Relaxed point defects in AlSiNC (Pmc21)

Each is one defect in a periodic cell, named by the atoms that it adds and removes. Nearby atoms may have rearranged, and its site needn't be the most stable one. Unless it was free, the lattice is the bulk crystal's, which may come from another functional.

One C vacancy (Al24C23N24Si24, charge -2), loosely relaxed in r2SCAN:
95
Lattice="0 0 -10.0605 9.26 0 -5.0302 0 -10.7009 0" pbc="T T T"
C 7.734 -6.315 -13.227
C 6.185 -3.644 -13.228
N 6.175 -8.864 -13.147
N 7.712 -0.867 -13.147
Si 6.177 -7.128 -12.574
Si 7.733 -4.527 -12.605
Al 4.634 -9.778 -12.523
Al 7.74 -9.776 -12.532
Al 6.182 -1.8 -12.548
N 1.562 -9.86 -10.69
N 7.739 -9.795 -10.65
C 3.068 -7.074 -10.708
C 6.078 -7.07 -10.728
C 7.733 -4.489 -10.711
C 1.543 -4.411 -10.703
C 4.623 -4.414 -10.713
N 4.633 -9.86 -10.623
N 6.197 -1.853 -10.617
N 3.091 -1.846 -10.618
Al 6.194 -8.895 -10.058
Si 1.528 -6.234 -10.089
Si 4.598 -6.222 -10.092
Si 0.003 -3.576 -10.061
Si 3.083 -3.577 -10.059
Si 6.194 -3.609 -10.069
Al 3.084 -8.916 -10.049
Si 7.695 -6.364 -10.045
Al 1.546 -0.905 -10.018
Al 4.645 -0.926 -10.007
Al 7.747 -0.864 -10.032
N 0 -8.987 -8.288
C 1.53 -6.315 -8.195
C 4.624 -6.274 -8.198
C 0.002 -3.646 -8.203
C 3.077 -3.645 -8.198
C 6.171 -3.621 -8.208
N 3.086 -8.862 -8.116
N 6.16 -8.842 -8.115
C 7.68 -6.249 -8.139
N 1.551 -0.867 -8.117
N 4.63 -0.857 -8.106
N 7.722 -0.84 -8.128
Al 7.736 -9.744 -7.564
Si 1.531 -4.528 -7.574
Si 4.632 -4.482 -7.581
Si 7.707 -4.475 -7.572
Al 1.521 -9.775 -7.502
Al 4.627 -9.779 -7.493
Si 0.001 -7.305 -7.525
Si 3.087 -7.127 -7.543
Si 6.168 -7.11 -7.539
Al 0.002 -1.803 -7.529
Al 3.082 -1.802 -7.519
Al 6.184 -1.781 -7.53
N 7.7 -9.859 -5.66
C 3.186 -7.068 -5.699
C 6.197 -7.073 -5.682
C 1.529 -4.494 -5.679
C 4.641 -4.413 -5.682
C 7.721 -4.411 -5.674
N 4.629 -9.861 -5.594
N 1.524 -9.798 -5.619
N 0.002 -1.865 -5.597
N 3.067 -1.855 -5.587
N 6.174 -1.845 -5.588
Al 0.009 -8.357 -5.247
Si 4.666 -6.221 -5.064
Si 7.737 -6.234 -5.061
Al 3.068 -8.893 -5.027
Al 6.178 -8.915 -5.02
Si 1.566 -6.372 -5.011
Si 0.002 -3.622 -5.04
Si 3.069 -3.61 -5.039
Si 6.181 -3.577 -5.029
Al 1.517 -0.866 -5.001
Al 4.619 -0.926 -4.977
Al 7.718 -0.905 -4.987
C 4.638 -6.275 -3.169
C 0.002 -3.632 -3.174
C 3.092 -3.621 -3.178
N 0 -8.784 -3.115
N 3.1 -8.842 -3.085
C 1.581 -6.249 -3.104
N 4.632 -0.857 -3.076
N 1.54 -0.841 -3.098
Si 4.632 -4.482 -2.551
Al 1.525 -9.744 -2.534
Si 0 -7.092 -2.537
Si 3.095 -7.11 -2.506
Si 1.556 -4.475 -2.54
Al 0.001 -1.783 -2.509
Al 3.079 -1.781 -2.5
C 0.002 -7.061 -0.676
N 0.002 -1.842 -0.564
Al 0.001 -8.929 -0.08

One C vacancy (Al24C23N24Si24, charge -3, atomic moments summing to 0.4 μB), relaxed in r2SCAN:
95
Lattice="0 0 -10.0605 9.26 0 -5.0302 0 -10.7009 0" pbc="T T T"
C 7.73 -6.3 -13.236
C 6.179 -3.633 -13.238
N 6.177 -8.858 -13.145
N 7.713 -0.863 -13.142
Si 6.185 -7.116 -12.577
Si 7.728 -4.518 -12.604
Al 4.636 -9.768 -12.52
Al 7.749 -9.763 -12.521
Al 6.18 -1.795 -12.545
N 1.567 -9.859 -10.668
C 3.073 -7.07 -10.723
C 6.114 -7.057 -10.732
C 7.721 -4.453 -10.72
C 1.542 -4.409 -10.716
C 4.623 -4.412 -10.721
N 4.636 -9.847 -10.621
N 7.722 -9.849 -10.642
N 3.091 -1.841 -10.619
N 6.178 -1.848 -10.615
Al 6.218 -8.884 -10.058
Si 7.814 -6.387 -10.108
Si 1.53 -6.233 -10.09
Si 4.617 -6.223 -10.106
Si 3.083 -3.579 -10.066
Si 6.192 -3.606 -10.078
Al 3.088 -8.905 -10.045
Al 1.547 -0.905 -10.009
Al 4.642 -0.912 -10.005
Al 7.736 -0.892 -10.021
N 0.002 -8.96 -8.255
C 1.535 -6.301 -8.206
C 4.627 -6.276 -8.21
C 7.694 -6.258 -8.168
C 0.002 -3.64 -8.211
C 3.085 -3.636 -8.207
C 6.171 -3.623 -8.214
N 3.086 -8.858 -8.115
N 6.165 -8.846 -8.113
N 1.55 -0.864 -8.113
N 7.719 -0.853 -8.116
N 4.631 -0.85 -8.103
Si 6.178 -7.105 -7.556
Si 1.536 -4.52 -7.575
Si 4.633 -4.484 -7.589
Si 7.709 -4.489 -7.588
Al 1.515 -9.764 -7.492
Al 4.626 -9.769 -7.49
Al 7.731 -9.761 -7.538
Si 3.08 -7.117 -7.547
Al 0.002 -1.8 -7.524
Al 3.083 -1.796 -7.516
Al 6.179 -1.788 -7.528
Si 0.002 -7.234 -7.393
C 3.151 -7.056 -5.706
C 6.191 -7.07 -5.695
C 1.542 -4.456 -5.689
C 4.641 -4.412 -5.691
C 7.721 -4.409 -5.685
N 1.542 -9.851 -5.613
N 7.696 -9.859 -5.636
N 4.626 -9.847 -5.591
N 0.002 -1.864 -5.593
N 3.086 -1.849 -5.586
N 6.173 -1.84 -5.588
Al 0.004 -8.469 -5.202
Si 1.447 -6.393 -5.077
Si 4.647 -6.223 -5.079
Si 7.736 -6.233 -5.061
Al 3.043 -8.883 -5.029
Al 6.174 -8.906 -5.015
Si 0.002 -3.622 -5.05
Si 3.071 -3.606 -5.047
Si 6.18 -3.577 -5.037
Al 1.527 -0.894 -4.991
Al 4.622 -0.912 -4.975
Al 7.718 -0.905 -4.977
C 4.636 -6.276 -3.18
C 0.001 -3.635 -3.181
C 3.092 -3.624 -3.184
N -0.001 -8.832 -3.059
N 3.095 -8.845 -3.083
C 1.567 -6.259 -3.135
N 1.543 -0.854 -3.086
N 4.631 -0.849 -3.073
Si 0 -7.111 -2.552
Si 1.553 -4.489 -2.557
Si 4.632 -4.483 -2.559
Al 1.531 -9.761 -2.509
Si 3.085 -7.105 -2.524
Al 0.001 -1.794 -2.505
Al 3.084 -1.788 -2.498
C 0.001 -7.061 -0.682
N 0.002 -1.839 -0.562
Al 0.002 -8.917 -0.049
Si 0.003 -3.578 -0.005

One C vacancy (Al24C23N24Si24, charge +1, atomic moments summing to 0.5 μB), loosely relaxed in r2SCAN:
95
Lattice="0 0 -10.0605 9.26 0 -5.0302 0 -10.7009 0" pbc="T T T"
C 7.727 -6.299 -13.227
C 6.18 -3.645 -13.243
N 6.174 -8.858 -13.141
N 7.713 -0.866 -13.144
Si 9.256 -7.233 -12.66
Si 6.181 -7.132 -12.596
Si 7.727 -4.49 -12.628
Al 6.174 -1.801 -12.558
Al 4.633 -9.789 -12.524
Al 7.711 -9.8 -12.544
N 1.552 -9.856 -10.655
C 3.102 -7.075 -10.718
C 6.215 -7.071 -10.73
C 1.544 -4.425 -10.714
C 4.638 -4.422 -10.719
C 7.738 -4.421 -10.727
N 4.639 -9.851 -10.625
N 7.729 -9.815 -10.642
N 3.092 -1.853 -10.622
N 6.187 -1.845 -10.622
Si 1.541 -6.229 -10.107
Si 4.638 -6.215 -10.094
Si 3.089 -3.581 -10.071
Si 6.173 -3.572 -10.069
Al 3.091 -8.92 -10.045
Al 6.172 -8.911 -10.04
Si 7.688 -6.16 -10.039
Al 1.548 -0.923 -10.014
Al 4.634 -0.924 -10.006
Al 7.728 -0.901 -10.013
N 0 -8.935 -8.186
C 1.531 -6.301 -8.19
C 4.627 -6.284 -8.2
C 7.714 -6.272 -8.182
C 0.001 -3.639 -8.215
C 3.083 -3.646 -8.212
C 6.174 -3.631 -8.213
N 3.088 -8.859 -8.108
N 6.169 -8.851 -8.111
N 1.549 -0.866 -8.114
N 4.63 -0.858 -8.109
N 7.72 -0.844 -8.119
Si 3.08 -7.133 -7.563
Si 6.161 -7.131 -7.554
Si 1.536 -4.489 -7.595
Si 4.629 -4.48 -7.587
Si 7.718 -4.46 -7.578
Al 1.55 -9.8 -7.515
Al 4.629 -9.791 -7.494
Al 7.718 -9.774 -7.522
Al 0.001 -1.796 -7.533
Al 3.089 -1.802 -7.529
Al 6.176 -1.787 -7.526
C 3.047 -7.071 -5.699
C 6.162 -7.074 -5.699
C 1.528 -4.417 -5.696
C 4.626 -4.421 -5.69
C 7.72 -4.425 -5.687
N 4.624 -9.851 -5.595
N 7.712 -9.856 -5.625
N 1.532 -9.812 -5.612
N 6.173 -1.853 -5.591
N 0.002 -1.837 -5.596
N 3.077 -1.842 -5.592
Al 0 -8.835 -5.091
Si 4.622 -6.215 -5.066
Si 7.719 -6.229 -5.082
Al 3.09 -8.91 -5.009
Al 6.174 -8.919 -5.018
Si 1.577 -6.156 -5.003
Si 0.002 -3.555 -5.038
Si 3.092 -3.569 -5.039
Si 6.175 -3.581 -5.042
Al 1.536 -0.899 -4.984
Al 4.63 -0.923 -4.976
Al 7.716 -0.923 -4.984
C 4.634 -6.282 -3.172
C 0.003 -3.624 -3.181
C 3.09 -3.629 -3.182
N 0.002 -8.813 -3.135
N 3.093 -8.849 -3.079
C 1.554 -6.267 -3.146
N 4.632 -0.857 -3.078
N 1.543 -0.844 -3.09
Si 4.635 -4.48 -2.556
Al 1.546 -9.773 -2.491
Si 0.004 -7.113 -2.526
Si 3.103 -7.128 -2.519
Si 1.548 -4.459 -2.545
Al 0.002 -1.779 -2.497
Al 3.087 -1.786 -2.496
C 0.001 -7.083 -0.677
N 0.002 -1.849 -0.563
Al 0.002 -8.939 -0.031
Si 0.002 -3.577 -0.012

One Al vacancy (Al23C24N24Si24, charge -3), relaxed in r2SCAN:
95
Lattice="0 0 -10.0605 9.26 0 -5.0302 0 -10.7009 0" pbc="T T T"
N 9.102 -8.76 -13.21
C 7.699 -6.251 -13.238
C 6.166 -3.614 -13.245
C 9.241 -3.643 -13.244
N 6.152 -8.859 -13.131
N 7.705 -0.855 -13.131
Si 9.254 -7.165 -12.621
Si 6.176 -7.131 -12.602
Si 7.709 -4.479 -12.627
Al 6.174 -1.776 -12.551
Al 4.624 -9.777 -12.513
Al 7.765 -9.764 -12.533
N 1.544 -9.852 -10.683
C 3.086 -7.059 -10.74
C 6.17 -7.074 -10.736
C 9.255 -7.067 -10.743
C 1.544 -4.41 -10.727
C 4.634 -4.417 -10.729
C 7.71 -4.42 -10.726
N 4.634 -9.861 -10.629
N 7.708 -9.848 -10.624
N 3.106 -1.853 -10.629
N 9.255 -1.857 -10.616
N 6.178 -1.843 -10.615
Si 1.544 -6.222 -10.106
Si 4.628 -6.225 -10.102
Si 7.721 -6.23 -10.118
Si 3.09 -3.568 -10.067
Si 6.175 -3.573 -10.075
Al 0.026 -8.92 -9.998
Al 3.062 -8.92 -10
Al 6.167 -8.918 -10.033
Al 1.544 -0.896 -9.968
Al 4.625 -0.913 -9.995
Al 7.732 -0.907 -10.009
N 3.244 -8.762 -8.181
C 1.544 -6.275 -8.216
C 4.649 -6.25 -8.209
C 7.714 -6.274 -8.216
C 3.106 -3.643 -8.212
C 6.182 -3.615 -8.215
C 9.259 -3.641 -8.223
N 1.543 -1.02 -8.172
N 6.194 -8.86 -8.101
N 9.227 -8.83 -8.09
N 4.642 -0.856 -8.102
N 7.724 -0.852 -8.107
Si 3.094 -7.166 -7.593
Si 6.171 -7.131 -7.572
Si 9.256 -7.126 -7.56
Si 1.543 -4.484 -7.604
Si 4.639 -4.478 -7.597
Si 7.717 -4.481 -7.597
Al 4.582 -9.766 -7.504
Al 7.722 -9.776 -7.482
Al 0.039 -1.765 -7.542
Al 3.048 -1.765 -7.543
Al 6.174 -1.776 -7.521
C 3.092 -7.067 -5.715
C 6.176 -7.074 -5.706
C 1.543 -4.421 -5.7
C 4.637 -4.42 -5.696
C 7.714 -4.418 -5.698
N 7.714 -9.86 -5.597
N 4.639 -9.848 -5.594
N 3.092 -1.859 -5.586
N 9.242 -1.852 -5.599
N 6.171 -1.843 -5.585
N 1.544 -9.86 -5.264
Si 1.544 -6.236 -5.097
Si 4.625 -6.23 -5.088
Si 7.719 -6.225 -5.071
Si 0 -3.576 -5.056
Si 3.088 -3.577 -5.056
Al 0.03 -8.926 -5.036
Al 3.058 -8.926 -5.037
Al 6.179 -8.918 -5.003
Si 6.173 -3.573 -5.045
Si 9.258 -3.567 -5.038
Al 1.544 -0.909 -4.971
Al 4.616 -0.908 -4.98
Al 7.723 -0.912 -4.963
C 1.543 -6.283 -3.191
C 4.632 -6.275 -3.185
C 3.089 -3.642 -3.192
N 3.119 -8.831 -3.06
N 4.622 -0.853 -3.078
N 1.543 -0.918 -3.041
Al 1.543 -9.791 -2.561
Si 1.543 -4.487 -2.567
Si 4.632 -4.481 -2.567
Si 3.091 -7.127 -2.531
Al 0.002 -1.803 -2.483
Al 3.085 -1.804 -2.483
C 0.002 -7.058 -0.678

One Al vacancy (Al23C24N24Si24, charge -2, atomic moments summing to 0.7 μB), loosely relaxed in r2SCAN:
95
Lattice="0 0 -10.0605 9.26 0 -5.0302 0 -10.7009 0" pbc="T T T"
C 9.257 -3.637 -13.25
N 9.111 -8.776 -13.211
C 7.706 -6.246 -13.242
C 6.167 -3.611 -13.248
N 6.152 -8.851 -13.133
N 7.705 -0.849 -13.132
Si 9.253 -7.172 -12.622
Si 6.175 -7.124 -12.601
Si 7.703 -4.472 -12.624
Al 4.625 -9.772 -12.513
Al 7.753 -9.756 -12.528
Al 6.169 -1.775 -12.549
Al 9.249 -1.768 -12.535
N 1.544 -9.847 -10.672
C 3.085 -7.057 -10.746
C 6.17 -7.07 -10.736
C 9.256 -7.068 -10.746
C 1.543 -4.412 -10.729
C 4.636 -4.416 -10.731
C 7.712 -4.418 -10.727
N 4.636 -9.858 -10.628
N 7.709 -9.847 -10.623
N 3.108 -1.854 -10.62
N 9.258 -1.857 -10.606
N 6.18 -1.842 -10.615
Si 1.545 -6.224 -10.11
Si 4.626 -6.223 -10.109
Si 7.722 -6.229 -10.12
Si 3.091 -3.574 -10.081
Si 6.176 -3.571 -10.077
Si 9.258 -3.581 -10.079
Al 0.019 -8.914 -10.005
Al 3.07 -8.916 -10.013
Al 6.17 -8.913 -10.035
Al 1.546 -0.899 -10.024
Al 4.634 -0.909 -9.998
Al 7.728 -0.903 -10.002
N 3.236 -8.779 -8.184
C 1.542 -6.281 -8.217
C 7.713 -6.274 -8.218
C 4.639 -6.25 -8.214
C 3.089 -3.638 -8.22
C 6.179 -3.613 -8.217
C 9.256 -3.639 -8.218
N 1.546 -1.079 -8.182
N 6.193 -8.852 -8.103
N 9.23 -8.832 -8.092
N 4.643 -0.851 -8.103
N 7.724 -0.85 -8.104
Si 3.085 -7.175 -7.59
Si 6.17 -7.126 -7.57
Si 9.255 -7.127 -7.566
Si 1.543 -4.494 -7.598
Si 4.642 -4.474 -7.594
Si 7.713 -4.483 -7.599
Al 4.597 -9.76 -7.498
Al 7.722 -9.772 -7.482
Al 3.1 -1.77 -7.505
Al 6.179 -1.776 -7.519
Al 9.256 -1.803 -7.51
C 3.088 -7.07 -5.717
C 6.177 -7.07 -5.706
C 1.543 -4.42 -5.697
C 4.634 -4.419 -5.698
C 7.712 -4.416 -5.699
N 7.714 -9.856 -5.597
N 4.639 -9.848 -5.593
N 3.091 -1.857 -5.575
N 9.242 -1.853 -5.588
N 6.169 -1.841 -5.585
N 1.545 -9.871 -5.279
Si 1.542 -6.239 -5.097
Si 4.624 -6.23 -5.092
Si 7.722 -6.223 -5.076
Si 9.258 -3.573 -5.05
Al 0.031 -8.928 -5.038
Al 3.058 -8.929 -5.036
Al 6.179 -8.913 -5.004
Si 3.089 -3.581 -5.049
Si 6.171 -3.571 -5.048
Al 4.621 -0.903 -4.972
Al 7.715 -0.908 -4.967
Al 1.544 -0.914 -4.943
C 1.544 -6.282 -3.19
C 4.634 -6.273 -3.191
C 3.089 -3.639 -3.188
N 3.116 -8.832 -3.064
N 4.623 -0.85 -3.074
N 1.543 -0.917 -3.024
Al 1.543 -9.787 -2.56
Si 1.543 -4.487 -2.57
Si 4.633 -4.483 -2.571
Si 3.093 -7.127 -2.538
Al 3.09 -1.803 -2.48
C 0.003 -7.057 -0.683

One Si vacancy (Al24C24N24Si23, charge -4), relaxed in r2SCAN:
95
Lattice="0 0 -10.0605 9.26 0 -5.0302 0 -10.7009 0" pbc="T T T"
C 7.561 -6.191 -13.313
C 6.147 -3.598 -13.24
N 6.16 -8.861 -13.138
N 7.671 -0.893 -13.119
Si 7.718 -4.538 -12.654
Si 6.212 -7.088 -12.618
Al 4.626 -9.756 -12.519
Al 7.749 -9.766 -12.538
Al 6.151 -1.796 -12.545
N 1.57 -9.857 -10.65
C 3.095 -7.081 -10.746
C 6.173 -7.066 -10.742
C 1.542 -4.4 -10.74
C 4.627 -4.422 -10.73
C 7.714 -4.417 -10.739
N 7.706 -9.865 -10.62
N 4.632 -9.847 -10.619
N 3.091 -1.838 -10.62
N 6.163 -1.846 -10.609
Al 6.189 -8.893 -10.055
Si 7.766 -6.254 -10.135
Si 1.545 -6.231 -10.058
Si 4.635 -6.239 -10.108
Si 3.084 -3.585 -10.063
Si 6.181 -3.595 -10.083
Al 0.002 -8.892 -9.98
Al 3.078 -8.899 -10.032
Al 1.544 -0.898 -9.979
Al 4.63 -0.911 -9.995
Al 7.718 -0.918 -10.013
C 1.697 -6.191 -8.282
N 0.001 -9.191 -8.217
C 4.663 -6.29 -8.213
C 7.7 -6.262 -8.199
C 0.001 -3.62 -8.221
C 3.114 -3.599 -8.21
C 6.176 -3.624 -8.222
N 3.101 -8.861 -8.108
N 6.182 -8.855 -8.121
N 1.59 -0.893 -8.089
N 7.721 -0.859 -8.111
N 4.651 -0.835 -8.097
Si 3.048 -7.087 -7.588
Si 6.187 -7.11 -7.563
Si 1.543 -4.538 -7.624
Si 4.632 -4.491 -7.605
Si 7.717 -4.487 -7.593
Al 1.513 -9.766 -7.508
Al 4.635 -9.757 -7.489
Al 7.723 -9.777 -7.495
Al 0.001 -1.788 -7.537
Al 3.111 -1.797 -7.515
Al 6.181 -1.793 -7.52
C 3.088 -7.065 -5.714
C 6.169 -7.081 -5.716
C 1.547 -4.417 -5.709
C 4.636 -4.422 -5.7
C 7.721 -4.401 -5.709
N 1.556 -9.866 -5.59
N 7.693 -9.855 -5.62
N 4.629 -9.847 -5.589
N 0.001 -1.843 -5.594
N 3.101 -1.846 -5.579
N 6.173 -1.837 -5.589
C 0 -7.08 -5.543
Al 0.001 -8.872 -5.059
Si 1.495 -6.253 -5.107
Si 4.628 -6.238 -5.077
Si 0.001 -3.597 -5.067
Si 3.081 -3.595 -5.053
Al 3.073 -8.892 -5.024
Al 6.185 -8.898 -5.002
Si 7.718 -6.23 -5.028
Si 6.179 -3.585 -5.032
Al 1.545 -0.919 -4.984
Al 4.633 -0.911 -4.965
Al 7.719 -0.898 -4.949
C 1.559 -6.261 -3.17
C 4.598 -6.29 -3.181
C 0 -3.627 -3.2
C 3.085 -3.624 -3.191
N 0 -8.882 -3.07
N 3.077 -8.854 -3.09
N 1.541 -0.86 -3.082
N 4.61 -0.834 -3.067
Si 0.002 -7.117 -2.566
Si 1.545 -4.486 -2.563
Si 4.63 -4.491 -2.574
Al 1.537 -9.777 -2.464
Si 3.073 -7.109 -2.53
Al 0.001 -1.797 -2.49
Al 3.08 -1.794 -2.49
C 0.004 -7.069 -0.696
N 0.001 -1.827 -0.555
Si 0.002 -3.583 -0.009

One Si vacancy (Al24C24N24Si23, charge -3, atomic moments summing to 0.5 μB), loosely relaxed in r2SCAN:
95
Lattice="0 0 -10.0605 9.26 0 -5.0302 0 -10.7009 0" pbc="T T T"
C 7.576 -6.202 -13.279
C 6.148 -3.601 -13.245
N 6.156 -8.861 -13.139
N 7.673 -0.894 -13.125
Si 7.713 -4.526 -12.655
Si 6.2 -7.096 -12.619
Al 4.624 -9.763 -12.521
Al 7.74 -9.775 -12.544
Al 6.149 -1.795 -12.55
C 3.081 -7.076 -10.746
C 6.159 -7.069 -10.745
C 1.542 -4.416 -10.738
C 4.627 -4.422 -10.734
C 7.71 -4.402 -10.742
N 1.559 -9.856 -10.646
N 7.7 -9.86 -10.622
N 4.626 -9.848 -10.622
N 3.087 -1.843 -10.624
N 6.161 -1.843 -10.612
Al 6.175 -8.899 -10.053
Si 4.623 -6.233 -10.109
Si 7.707 -6.212 -10.146
Si 3.084 -3.586 -10.068
Si 6.172 -3.584 -10.083
Al 0.002 -8.9 -9.955
Al 3.073 -8.9 -10.035
Si 1.54 -6.234 -10.043
Al 1.544 -0.904 -9.985
Al 4.625 -0.913 -9.999
Al 7.715 -0.917 -10.015
N 0.001 -9.16 -8.177
C 4.666 -6.291 -8.215
C 7.722 -6.277 -8.219
C 1.68 -6.204 -8.242
C 0.001 -3.625 -8.221
C 3.113 -3.602 -8.215
C 6.179 -3.628 -8.222
N 3.106 -8.86 -8.108
N 6.185 -8.857 -8.12
N 1.588 -0.894 -8.094
N 7.723 -0.856 -8.114
N 4.652 -0.838 -8.102
Si 3.062 -7.097 -7.586
Si 6.19 -7.118 -7.569
Si 1.547 -4.524 -7.622
Si 4.631 -4.491 -7.608
Si 7.721 -4.485 -7.597
Al 1.522 -9.776 -7.513
Al 4.637 -9.764 -7.491
Al 7.726 -9.777 -7.494
Al 0.001 -1.787 -7.542
Al 3.112 -1.796 -7.52
Al 6.183 -1.793 -7.523
C 3.102 -7.069 -5.714
C 6.181 -7.077 -5.718
C 1.551 -4.401 -5.711
C 4.636 -4.422 -5.703
C 7.721 -4.416 -5.708
N 1.563 -9.86 -5.593
N 7.705 -9.855 -5.616
N 4.636 -9.848 -5.592
N 0.001 -1.839 -5.597
N 3.102 -1.843 -5.582
N 6.176 -1.842 -5.594
C 0.002 -7.051 -5.518
Al 0.001 -8.914 -5.066
Si 1.553 -6.211 -5.115
Si 4.64 -6.233 -5.079
Si 0.001 -3.582 -5.066
Si 3.09 -3.584 -5.053
Al 3.086 -8.899 -5.022
Al 6.189 -8.9 -5.005
Si 7.721 -6.233 -5.011
Si 6.179 -3.585 -5.038
Al 1.548 -0.918 -4.985
Al 4.638 -0.913 -4.969
Al 7.719 -0.904 -4.955
C 1.539 -6.275 -3.186
C 4.594 -6.291 -3.183
C 0.001 -3.627 -3.202
C 3.082 -3.628 -3.193
N 0.001 -8.863 -3.089
N 3.075 -8.856 -3.089
N 1.538 -0.857 -3.085
N 4.609 -0.838 -3.071
Si 1.541 -4.485 -2.566
Si 4.631 -4.49 -2.577
Al 1.536 -9.778 -2.464
Si 0.003 -7.121 -2.526
Si 3.071 -7.117 -2.536
Al 0.001 -1.795 -2.491
Al 3.078 -1.794 -2.493
C 0.004 -7.075 -0.67
N 0.001 -1.836 -0.557
Si 0.002 -3.586 -0.013

One interstitial N atom (Al24C24N25Si24, charge +1), loosely relaxed in r2SCAN:
97
Lattice="0 0 -10.0605 9.26 0 -5.0302 0 -10.7009 0" pbc="T T T"
C 6.178 -3.63 -13.264
C 7.724 -6.29 -13.226
N 6.185 -8.853 -13.126
N 7.754 -0.841 -13.121
Si 6.183 -7.127 -12.589
Si 7.721 -4.485 -12.637
Al 6.196 -1.763 -12.595
Al 4.643 -9.774 -12.508
Al 7.731 -9.772 -12.505
C 4.558 -4.47 -10.848
C 3.082 -7.09 -10.745
C 6.179 -7.065 -10.727
C 9.258 -7.051 -10.719
C 1.55 -4.426 -10.73
C 7.693 -4.397 -10.723
N 6.183 -1.823 -10.658
N 1.551 -9.855 -10.617
N 4.643 -9.846 -10.607
N 7.727 -9.841 -10.614
N 3.112 -1.851 -10.616
Si 6.061 -3.566 -10.343
Si 1.553 -6.228 -10.111
Si 4.617 -6.245 -10.144
Si 7.711 -6.194 -10.104
Si 3.082 -3.59 -10.112
Al 0.023 -8.902 -10.021
Al 3.092 -8.92 -10.038
Al 6.19 -8.904 -10.032
Si 0.035 -3.569 -10.046
Al 1.568 -0.919 -9.996
Al 4.652 -0.915 -10.005
Al 7.738 -0.909 -9.986
C 5.764 -3.759 -8.532
C 4.598 -6.353 -8.236
C 1.542 -6.288 -8.212
C 7.716 -6.205 -8.194
C 0.007 -3.621 -8.197
C 3.056 -3.631 -8.244
N 0.015 -8.852 -8.089
N 3.084 -8.883 -8.104
N 6.199 -8.829 -8.097
N 1.575 -0.861 -8.098
N 4.699 -0.862 -8.096
N 7.822 -0.724 -8.09
N 6.83 -3.222 -7.977
Si 3.064 -7.167 -7.566
Si 6.181 -7.105 -7.557
Si 4.457 -4.628 -7.582
Si 1.518 -4.491 -7.588
Al 1.549 -9.796 -7.476
Al 4.648 -9.762 -7.489
Al 7.768 -9.692 -7.465
Si 0.003 -7.125 -7.547
Al 0.028 -1.787 -7.5
Al 3.124 -1.793 -7.523
Si 7.949 -4.478 -7.447
Al 6.309 -1.551 -7.426
C 3.088 -7.074 -5.711
C 6.19 -7.063 -5.704
C 1.543 -4.416 -5.703
C 4.645 -4.426 -5.726
N 1.55 -9.845 -5.582
N 4.645 -9.842 -5.594
N 7.735 -9.828 -5.571
C 7.767 -4.442 -5.622
N 0.014 -1.842 -5.567
N 3.109 -1.838 -5.6
N 6.208 -1.81 -5.551
Si 1.551 -6.215 -5.079
Si 4.641 -6.244 -5.088
Si 3.09 -3.565 -5.069
Si 6.2 -3.569 -5.072
Al 0.009 -8.897 -5.004
Al 3.096 -8.911 -5.005
Al 6.185 -8.902 -4.997
Si 7.735 -6.239 -5.049
Si 0 -3.566 -5.033
Al 1.563 -0.912 -4.964
Al 4.638 -0.902 -4.962
Al 7.766 -0.892 -4.942
C 1.569 -6.268 -3.185
C 4.64 -6.303 -3.208
C 0.116 -3.615 -3.168
C 3.122 -3.612 -3.225
N 3.104 -8.855 -3.075
N 0.033 -8.802 -3.073
N 1.586 -0.835 -3.07
N 4.648 -0.837 -3.075
Si 1.623 -4.481 -2.566
Si 4.62 -4.507 -2.642
Al 1.562 -9.768 -2.454
Si 0.027 -7.094 -2.528
Si 3.097 -7.132 -2.542
Al 0.052 -1.76 -2.484
Al 3.116 -1.783 -2.497
C 0.01 -7.067 -0.67
N 0.023 -1.846 -0.546
